Relaxed structures from a DFT study of the Al-terminated θ-CuAl2(110) / 8.2 F atoms per nm² / Al2-terminated θ-CuAl2(110) junction

They can include metastable forms and reference structures, such as a clean host or a free molecule. Learned potentials proposed many of the starting structures, and made any amorphous part.

One of the parted halves (Al36Cu18F5), relaxed in r2SCAN with the first 21 atoms held:
59
Lattice="8.3568 0 0 -4.0469 7.3115 0 0 0 39" pbc="T T F"
Al 3.536 1.273 6.5
Al -0.599 3.71 6.5
Al 3.624 6.147 6.5
Cu 1.425 0.054 7.27
Cu -0.642 1.273 7.27
Cu 5.647 2.491 7.27
Cu 3.58 3.71 7.27
Cu 1.512 4.929 7.27
Cu -0.555 6.147 7.27
Al 5.603 0.054 8.041
Al 1.469 2.491 8.041
Al -2.666 4.929 8.041
Al 0 0 9.392
Al 2.85 0.109 9.392
Al 4.222 2.437 9.392
Al -1.285 2.546 9.392
Al 0.088 4.874 9.392
Al 2.937 4.983 9.392
Al 5.603 0.054 10.744
Al 1.469 2.491 10.744
Al -2.666 4.929 10.744
Cu 1.42 0.058 11.486
Cu -0.647 1.276 11.51
Cu 5.652 2.49 11.51
Cu 3.585 3.708 11.486
Cu 1.513 4.929 11.485
Cu -0.556 6.148 11.486
Al 3.529 1.275 12.217
Al 3.628 6.142 12.217
Al -0.595 3.717 12.257
Al 6.307 1.249 13.636
Al 0.779 1.324 13.589
Al 2.156 3.656 13.572
Al 5.003 3.76 13.589
Al -1.981 6.094 13.572
Al 0.865 6.193 13.586
Al 3.563 1.254 14.837
Al 3.593 6.162 14.838
Al -0.598 3.712 14.916
Cu 1.427 0.054 15.699
Cu 3.578 3.712 15.7
Cu 1.5 4.891 15.739
Cu -0.583 6.119 15.739
Cu -0.618 1.296 15.801
Cu 5.654 2.523 15.8
Al 5.606 0.06 16.199
Al 1.535 2.447 16.166
Al -2.737 4.964 16.166
Al 2.956 0.135 17.819
Al 2.907 5.089 17.82
Al 4.072 2.401 17.855
Al 6.98 2.391 17.878
Al 0.322 5.275 17.93
Al 4.349 7.163 17.855
F -0.551 3.788 18.588
F -0.598 1.196 18.95
F 5.557 2.5 18.948
F 3.364 3.695 18.922
F -2.532 7.174 18.92

One of the parted halves (Al30Cu18), relaxed in r2SCAN with the first 27 atoms held:
48
Lattice="8.3568 0 0 -4.0469 7.3115 0 0 0 39" pbc="T T F"
Cu 1.427 0.059 24.577
Cu -0.641 1.278 24.577
Cu 5.649 2.496 24.577
Cu 3.582 3.715 24.577
Cu 1.514 4.933 24.577
Cu -0.553 6.152 24.577
Al 5.605 0.059 25.347
Al 1.47 2.496 25.347
Al -2.664 4.933 25.347
Al 0.002 0.005 26.699
Al 2.851 0.113 26.699
Al 4.224 2.442 26.699
Al -1.283 2.55 26.699
Al 0.089 4.879 26.699
Al 2.939 4.988 26.699
Al 5.605 0.059 28.05
Al 1.47 2.496 28.05
Al -2.664 4.933 28.05
Cu 1.427 0.059 28.821
Cu -0.641 1.278 28.821
Cu 5.649 2.496 28.821
Cu 3.582 3.715 28.821
Cu 1.514 4.933 28.821
Cu -0.553 6.152 28.821
Al 3.538 1.278 29.591
Al -0.597 3.715 29.591
Al 3.625 6.152 29.591
Al 5.606 0.063 19.893
Al 1.472 2.499 19.896
Al -2.664 4.937 19.894
Cu 1.427 0.062 20.381
Cu -0.64 1.281 20.381
Cu 5.651 2.499 20.382
Cu 3.582 3.718 20.382
Cu 1.516 4.936 20.378
Cu -0.552 6.155 20.378
Al 3.538 1.281 21.076
Al -0.596 3.719 21.074
Al 3.625 6.155 21.075
Al 6.301 1.243 22.49
Al 0.773 1.315 22.491
Al 2.168 3.681 22.49
Al 4.997 3.754 22.491
Al -1.966 6.118 22.489
Al 0.861 6.189 22.49
Al 3.538 1.278 23.818
Al -0.596 3.714 23.818
Al 3.626 6.152 23.817

One of the parted halves (Al30Cu18F), relaxed in r2SCAN with the first 21 atoms held:
49
Lattice="8.3568 0 0 -4.0469 7.3115 0 0 0 39" pbc="T T F"
Al 3.536 1.273 6.5
Al -0.599 3.71 6.5
Al 3.624 6.147 6.5
Cu 1.425 0.054 7.27
Cu -0.642 1.273 7.27
Cu 5.647 2.491 7.27
Cu 3.58 3.71 7.27
Cu 1.512 4.929 7.27
Cu -0.555 6.147 7.27
Al 5.603 0.054 8.041
Al 1.469 2.491 8.041
Al -2.666 4.929 8.041
Al 0 0 9.392
Al 2.85 0.109 9.392
Al 4.222 2.437 9.392
Al -1.285 2.546 9.392
Al 0.088 4.874 9.392
Al 2.937 4.983 9.392
Al 5.603 0.054 10.744
Al 1.469 2.491 10.744
Al -2.666 4.929 10.744
Cu 1.424 0.054 11.482
Cu -0.643 1.273 11.494
Cu 5.647 2.492 11.483
Cu 3.579 3.711 11.482
Cu 1.512 4.929 11.494
Cu -0.555 6.146 11.483
Al 3.536 1.273 12.252
Al -0.609 3.716 12.29
Al 3.635 6.141 12.29
Al 6.3 1.239 13.579
Al 0.77 1.308 13.578
Al 2.166 3.676 13.579
Al 4.995 3.75 13.587
Al -1.972 6.109 13.587
Al 0.858 6.184 13.579
Al 3.534 1.275 15.007
Al -0.673 3.755 15.097
Al 3.693 6.108 15.093
Cu 1.431 0.049 15.683
Cu -0.644 1.275 15.689
Cu 5.638 2.501 15.685
Cu 3.588 3.709 15.682
Cu 1.511 4.931 15.688
Cu -0.567 6.152 15.685
Al 5.608 0.053 16.167
Al 1.463 2.496 16.165
Al -2.668 4.931 16.63
F -2.683 4.938 18.29

One of the parted halves (Al36Cu18F4), relaxed in r2SCAN with the first 27 atoms held:
58
Lattice="8.3568 0 0 -4.0469 7.3115 0 0 0 39" pbc="T T F"
Cu 1.427 0.059 24.577
Cu -0.641 1.278 24.577
Cu 5.649 2.496 24.577
Cu 3.582 3.715 24.577
Cu 1.514 4.933 24.577
Cu -0.553 6.152 24.577
Al 5.605 0.059 25.347
Al 1.47 2.496 25.347
Al -2.664 4.933 25.347
Al 0.002 0.005 26.699
Al 2.851 0.113 26.699
Al 4.224 2.442 26.699
Al -1.283 2.55 26.699
Al 0.089 4.879 26.699
Al 2.939 4.988 26.699
Al 5.605 0.059 28.05
Al 1.47 2.496 28.05
Al -2.664 4.933 28.05
Cu 1.427 0.059 28.821
Cu -0.641 1.278 28.821
Cu 5.649 2.496 28.821
Cu 3.582 3.715 28.821
Cu 1.514 4.933 28.821
Cu -0.553 6.152 28.821
Al 3.538 1.278 29.591
Al -0.597 3.715 29.591
Al 3.625 6.152 29.591
F 5.763 2.305 17.151
F 3.68 3.761 17.167
F 1.506 5.044 17.165
F -0.775 6.162 17.15
Al 4.241 2.345 18.176
Al -0.004 4.848 18.173
Al 3.014 5.116 18.203
Al 0.024 0.044 18.281
Al 2.787 0.237 18.261
Al -1.15 2.558 18.265
Al 1.46 2.481 19.724
Al 5.602 0.071 19.767
Al -2.655 4.938 19.765
Cu 5.639 2.511 20.332
Cu 3.573 3.709 20.297
Cu 1.51 4.924 20.296
Cu -0.537 6.152 20.33
Cu 1.439 0.052 20.386
Cu -0.655 1.286 20.385
Al 3.528 1.288 21.19
Al -0.586 3.714 21.19
Al 3.62 6.145 21.152
Al 6.28 1.225 22.484
Al 0.789 1.341 22.493
Al 2.169 3.684 22.462
Al 5.002 3.766 22.47
Al -1.971 6.089 22.483
Al 0.87 6.201 22.469
Al 3.54 1.274 23.837
Al -0.602 3.715 23.837
Al 3.627 6.155 23.814
